Relaxed structures: R-3m SrZrN2(10-14) on R-3m CaCN2(11-20)

4 cells of SrZrN2(10-14) on 3 of CaCN2(11-20), with [1-210] along [2-201]; the film is strained by +3.0% and −4.1% in the plane and +0.3% along its normal. The learned potential PET-MAD placed the film on the substrate, for up to three pairs of terminations. DFT then relaxed up to 6 Å on each side of the interface, with the rest of the substrate held and the rest of the film rigid, and the same atoms of each slab alone.

The interface (30 C, 30 Ca, 140 N, 40 Sr and 40 Zr atoms), relaxed in r2SCAN+rVV10:
280
Lattice="2.8791 5.8386 0 -13.2576 5.8386 0 0 0 56" pbc="T T F"
N -11.587 5.188 7.39
N -6.208 5.188 7.39
N -0.829 5.188 7.39
C -10.551 5.844 7.363
C -5.172 5.844 7.363
C 0.207 5.844 7.363
N -9.513 6.498 7.37
N -4.134 6.498 7.37
N 1.245 6.499 7.37
Ca -6.617 2.926 7.511
Ca -1.239 2.926 7.511
Ca -9.117 8.764 7.511
Ca -13.247 5.842 9.075
Ca -7.868 5.842 9.075
Ca -2.489 5.842 9.075
N -5.05 2.423 9.204
N 0.329 2.423 9.204
C -3.934 2.923 9.206
N -2.818 3.424 9.193
N -7.55 8.261 9.204
C -11.812 8.762 9.206
C -6.434 8.762 9.206
N -10.696 9.262 9.193
N -5.317 9.262 9.193
Ca -6.625 2.921 11.048
Ca -1.246 2.921 11.048
N -11.698 5.362 11.002
N -6.319 5.362 11.002
N -0.94 5.362 11.002
C -10.567 5.84 10.993
C -5.188 5.84 10.993
C 0.191 5.84 10.993
N -9.436 6.319 10.991
N -4.057 6.319 10.991
N 1.322 6.319 10.991
Ca -9.125 8.759 11.048
Ca 0 0 12.857
N -5.07 2.435 12.857
N 0.309 2.435 12.857
C -3.939 2.919 12.857
C 1.439 2.919 12.857
N -2.808 3.404 12.857
Ca -7.879 5.839 12.857
Ca -2.5 5.839 12.857
N -7.57 8.274 12.857
C -6.439 8.758 12.857
N -10.687 9.242 12.857
N -5.308 9.242 12.857
Ca -6.629 2.919 14.691
Ca -1.25 2.919 14.691
N -11.699 5.354 14.691
N -6.32 5.354 14.691
N -0.941 5.354 14.691
C -10.568 5.839 14.691
C -5.189 5.839 14.691
C 0.19 5.839 14.691
N -9.437 6.323 14.691
N -4.058 6.323 14.691
N 1.32 6.323 14.691
Ca -9.129 8.758 14.691
Ca 0 0 16.524
N -5.07 2.435 16.524
N 0.309 2.435 16.524
C -3.939 2.919 16.524
C 1.439 2.919 16.524
N -2.808 3.404 16.524
Ca -7.879 5.839 16.524
Ca -2.5 5.839 16.524
N -7.57 8.274 16.524
C -6.439 8.758 16.524
N -10.687 9.242 16.524
N -5.308 9.242 16.524
Ca -6.629 2.919 18.357
Ca -1.25 2.919 18.357
N -11.699 5.354 18.357
N -6.32 5.354 18.357
N -0.941 5.354 18.357
C -10.568 5.839 18.357
C -5.189 5.839 18.357
C 0.19 5.839 18.357
N -9.437 6.323 18.357
N -4.058 6.323 18.357
N 1.32 6.323 18.357
Ca -9.129 8.758 18.357
N -2.84 3.361 20.146
Ca 2.848 5.825 20.145
N -7.543 8.291 20.126
N -10.753 9.252 20.077
N 0.271 2.405 20.241
C -3.975 2.893 20.204
C 1.388 2.909 20.159
Ca -7.8 5.848 20.174
Ca -2.595 5.82 20.234
C -6.416 8.785 20.172
N -5.291 9.273 20.212
N -5.111 2.427 20.266
N -9.621 6.301 21.69
C -10.695 5.739 21.834
N -0.909 5.314 21.927
Ca -9.21 8.647 21.856
C 0.232 5.759 21.975
N -8.889 11.012 22.015
Ca -1.343 2.868 22.056
N 1.368 6.212 22.062
N -4.135 6.473 22.148
Ca -6.647 3.036 22.169
N -6.379 5.45 22.191
C -5.258 5.961 22.172
N -2.97 3.887 23.461
N -7.59 8.01 23.532
N -11.015 8.889 23.489
C -6.592 8.702 23.627
C 1.161 2.518 23.698
C -3.977 3.262 23.723
Ca -8.549 5.921 23.748
Ca -2.22 6.111 23.765
N -5.561 9.373 23.762
Ca -10.388 11.189 23.767
N 0.047 2.045 23.965
N -5 2.62 24.008
Sr 0.272 3.917 26.055
N -9.129 6.265 26.111
Sr -6.284 6.957 26.098
Sr -1.2 1.17 26.234
Sr -7.716 3.907 26.236
N -1.167 6.15 26.153
N -10.371 10.536 26.228
Zr -4.577 2.498 26.544
Zr -9.69 8.417 26.539
N -7.7 9.189 26.549
N -2.594 3.233 26.584
Zr -11.146 5.442 26.636
N -5.273 4.615 26.664
Zr -3.166 5.349 26.729
N -3.869 7.456 26.7
N -11.849 7.554 26.719
N -11.272 5.493 28.736
N -9.845 8.449 28.686
N -4.711 2.52 28.752
N -3.21 5.45 28.782
Sr -8.571 6.14 28.798
Sr -0.534 6.121 28.789
Zr -12 7.621 28.802
Sr -2.004 3.184 28.921
Zr -5.442 4.66 28.887
Zr -3.954 7.594 28.863
Sr -7.177 9.036 28.895
N -0.854 0.918 28.99
N -7.489 3.863 29.005
N 0.624 3.899 29.001
N -6.067 6.758 29.033
Zr -10.606 10.534 28.964
N -5.456 4.704 31.163
N -12.085 7.624 31.163
N -4.017 7.624 31.163
N -10.645 10.543 31.163
Zr -0.96 0.967 31.308
Sr -4.274 2.439 31.314
Zr -7.589 3.886 31.308
Zr 0.479 3.886 31.308
Sr -10.903 5.358 31.314
Sr -2.835 5.358 31.314
Zr -6.15 6.806 31.308
Sr -9.464 8.277 31.314
N -1.649 3.092 31.464
N -8.278 6.011 31.464
N -0.21 6.011 31.464
N -6.838 8.931 31.464
N -1.05 0.987 33.607
N -7.679 3.907 33.607
N 0.389 3.907 33.607
N -6.24 6.826 33.607
Zr -1.744 3.089 33.752
Sr -5.058 4.56 33.758
Zr -8.373 6.008 33.752
Zr -0.304 6.008 33.752
Sr -11.687 7.48 33.758
Sr -3.618 7.48 33.758
Zr -6.933 8.927 33.752
Sr -10.247 10.399 33.758
N -3.872 2.294 33.908
N -10.501 5.214 33.908
N -2.433 5.214 33.908
N -9.062 8.133 33.908
N -1.834 3.109 36.051
N -8.463 6.028 36.051
N -0.394 6.028 36.051
N -7.023 8.948 36.051
Sr -0.652 0.843 36.202
Zr -3.967 2.291 36.195
Sr -7.281 3.763 36.202
Sr 0.787 3.763 36.202
Zr -10.596 5.21 36.195
Zr -2.527 5.21 36.195
Sr -5.841 6.682 36.202
Zr -9.156 8.13 36.195
N -4.656 4.416 36.352
N -11.284 7.335 36.352
N -3.216 7.335 36.352
N -9.845 10.255 36.352
N -4.057 2.312 38.495
N -10.686 5.231 38.495
N -2.617 5.231 38.495
N -9.246 8.15 38.495
Sr -1.436 2.965 38.646
Zr -4.75 4.413 38.639
Sr -8.064 5.884 38.646
Sr 0.004 5.884 38.646
Zr -11.379 7.332 38.639
Zr -3.311 7.332 38.639
Sr -6.625 8.804 38.646
Zr -9.94 10.251 38.639
N -0.25 0.699 38.796
N -6.879 3.618 38.796
N 1.19 3.618 38.796
N -5.439 6.538 38.796
N -4.84 4.433 40.938
N -11.469 7.353 40.938
N -3.401 7.353 40.938
N -10.03 10.272 40.938
Zr -0.345 0.696 41.083
Sr -3.659 2.167 41.089
Zr -6.973 3.615 41.083
Zr 1.095 3.615 41.083
Sr -10.288 5.087 41.089
Sr -2.219 5.087 41.089
Zr -5.534 6.534 41.083
Sr -8.848 8.006 41.089
N -1.033 2.821 41.239
N -7.662 5.74 41.239
N 0.406 5.74 41.239
N -6.223 8.659 41.239
N -0.435 0.716 43.382
N -7.064 3.636 43.382
N 1.005 3.636 43.382
N -5.624 6.555 43.382
Zr -1.128 2.817 43.526
Sr -4.442 4.289 43.533
Zr -7.757 5.737 43.526
Zr 0.311 5.737 43.526
Sr -11.071 7.208 43.533
Sr -3.003 7.208 43.533
Zr -6.317 8.656 43.526
Sr -9.631 10.128 43.533
N -3.257 2.023 43.683
N -9.885 4.942 43.683
N -1.817 4.942 43.683
N -8.446 7.862 43.683
N -1.225 2.854 45.837
N -7.853 5.773 45.837
N 0.215 5.773 45.837
N -6.414 8.693 45.837
Sr -0.092 0.589 45.949
Sr -6.721 3.509 45.949
Sr 1.347 3.509 45.949
Sr -5.282 6.428 45.949
Zr -3.291 2.037 45.978
Zr -9.919 4.957 45.978
Zr -1.851 4.957 45.978
Zr -8.48 7.876 45.978
N -4.059 4.152 46.092
N -10.688 7.072 46.092
N -2.619 7.072 46.092
N -9.248 9.991 46.092
N -3.444 2.103 48.19
Zr -4.194 4.196 48.19
N -10.072 5.022 48.19
N -2.004 5.022 48.19
Zr -10.823 7.115 48.19
Zr -2.754 7.115 48.19
N -8.633 7.941 48.19
Zr -9.383 10.034 48.19
N -6.226 3.407 48.382
N -12.855 6.327 48.382
N -4.786 6.327 48.382
N -11.415 9.246 48.382
Sr -0.89 2.749 48.606
Sr -7.519 5.668 48.606
Sr 0.549 5.668 48.606
Sr -6.079 8.588 48.606

The strained slab of R-3m SrZrN2(10-14) alone (80 N, 40 Sr and 40 Zr atoms), relaxed in r2SCAN+rVV10:
160
Lattice="2.8791 5.8386 0 -13.2576 5.8386 0 0 0 35.84" pbc="T T F"
Sr -1.159 1.06 6.728
Sr -7.787 3.98 6.728
Sr 0.28 3.98 6.728
Sr -6.348 6.899 6.728
N -2.49 3.317 6.948
N -9.119 6.236 6.948
N -1.05 6.237 6.948
N -7.68 9.156 6.948
Zr -4.494 2.535 7.147
N -5.275 4.614 7.149
Zr -11.123 5.455 7.147
Zr -3.055 5.455 7.147
N -11.904 7.533 7.149
N -3.835 7.534 7.149
Zr -9.684 8.374 7.147
N -10.464 10.453 7.149
N -4.631 2.58 9.238
N -11.26 5.499 9.238
N -3.192 5.499 9.238
N -9.821 8.419 9.238
Zr -5.405 4.686 9.349
Zr -12.034 7.605 9.349
Zr -3.965 7.606 9.349
Zr -10.594 10.525 9.349
Sr -1.965 3.216 9.38
Sr -8.594 6.135 9.379
Sr -0.526 6.135 9.379
Sr -7.154 9.055 9.379
N -0.836 0.953 9.496
N -7.465 3.873 9.496
N 0.603 3.872 9.496
N -6.025 6.792 9.496
N -5.439 4.712 11.662
N -12.068 7.631 11.662
N -3.999 7.631 11.662
N -10.628 10.551 11.662
Zr -0.943 0.975 11.807
Sr -4.257 2.446 11.813
Zr -7.572 3.894 11.807
Zr 0.496 3.894 11.807
Sr -10.886 5.366 11.813
Sr -2.818 5.366 11.813
Zr -6.132 6.813 11.807
Sr -9.446 8.285 11.813
N -1.632 3.1 11.963
N -8.261 6.019 11.963
N -0.192 6.019 11.963
N -6.821 8.938 11.963
N -1.033 0.995 14.106
N -7.662 3.914 14.106
N 0.406 3.915 14.106
N -6.222 6.834 14.106
Zr -1.727 3.097 14.25
Sr -5.041 4.568 14.257
Zr -8.355 6.016 14.25
Zr -0.287 6.016 14.25
Sr -11.669 7.487 14.257
Sr -3.601 7.487 14.257
Zr -6.916 8.935 14.25
Sr -10.23 10.407 14.257
N -3.855 2.302 14.407
N -10.484 5.221 14.407
N -2.415 5.221 14.407
N -9.044 8.141 14.407
N -1.817 3.117 16.549
N -8.445 6.036 16.549
N -0.377 6.036 16.549
N -7.006 8.956 16.549
Sr -0.635 0.851 16.701
Zr -3.95 2.299 16.694
Sr -7.264 3.771 16.701
Sr 0.805 3.771 16.701
Zr -10.578 5.218 16.694
Zr -2.51 5.218 16.694
Sr -5.824 6.69 16.701
Zr -9.139 8.137 16.694
N -4.638 4.424 16.851
N -11.267 7.343 16.851
N -3.199 7.343 16.851
N -9.828 10.262 16.851
N -4.04 2.319 18.993
N -10.668 5.239 18.993
N -2.6 5.239 18.993
N -9.229 8.158 18.993
Sr -1.418 2.973 19.144
Zr -4.733 4.42 19.138
Sr -8.047 5.892 19.144
Sr 0.021 5.892 19.144
Zr -11.362 7.34 19.138
Zr -3.293 7.34 19.138
Sr -6.608 8.812 19.144
Zr -9.922 10.259 19.138
N -0.233 0.707 19.294
N -6.861 3.626 19.294
N 1.207 3.626 19.294
N -5.422 6.545 19.294
N -4.823 4.441 21.437
N -11.452 7.36 21.437
N -3.384 7.36 21.437
N -10.012 10.28 21.437
Zr -0.327 0.704 21.581
Sr -3.641 2.175 21.588
Zr -6.956 3.623 21.581
Zr 1.112 3.623 21.581
Sr -10.27 5.095 21.588
Sr -2.202 5.095 21.588
Zr -5.517 6.542 21.581
Sr -8.831 8.014 21.588
N -1.016 2.829 21.738
N -7.645 5.748 21.738
N 0.423 5.748 21.738
N -6.205 8.667 21.738
N -0.417 0.724 23.881
N -7.046 3.643 23.881
N 1.022 3.643 23.881
N -5.607 6.563 23.881
Zr -1.111 2.825 24.025
Sr -4.425 4.297 24.032
Zr -7.74 5.745 24.025
Zr 0.329 5.745 24.025
Sr -11.054 7.216 24.032
Sr -2.985 7.216 24.032
Zr -6.3 8.664 24.025
Sr -9.614 10.136 24.032
N -3.239 2.031 24.182
N -9.868 4.95 24.182
N -1.8 4.95 24.182
N -8.428 7.87 24.182
N -1.207 2.862 26.335
N -7.836 5.781 26.335
N 0.232 5.781 26.335
N -6.397 8.7 26.335
Sr -0.075 0.597 26.448
Sr -6.704 3.517 26.448
Sr 1.365 3.517 26.448
Sr -5.264 6.436 26.448
Zr -3.273 2.045 26.477
Zr -9.902 4.965 26.477
Zr -1.834 4.965 26.477
Zr -8.463 7.884 26.477
N -4.042 4.16 26.591
N -10.671 7.08 26.591
N -2.602 7.08 26.591
N -9.231 9.999 26.591
N -3.426 2.11 28.688
Zr -4.177 4.204 28.689
N -10.055 5.03 28.688
N -1.987 5.03 28.688
Zr -10.805 7.123 28.689
Zr -2.737 7.123 28.689
N -8.616 7.949 28.688
Zr -9.366 10.042 28.689
N -6.208 3.415 28.881
N -12.837 6.334 28.881
N -4.769 6.334 28.881
N -11.398 9.254 28.881
Sr -0.873 2.757 29.105
Sr -7.502 5.676 29.105
Sr 0.567 5.676 29.105
Sr -6.062 8.595 29.105
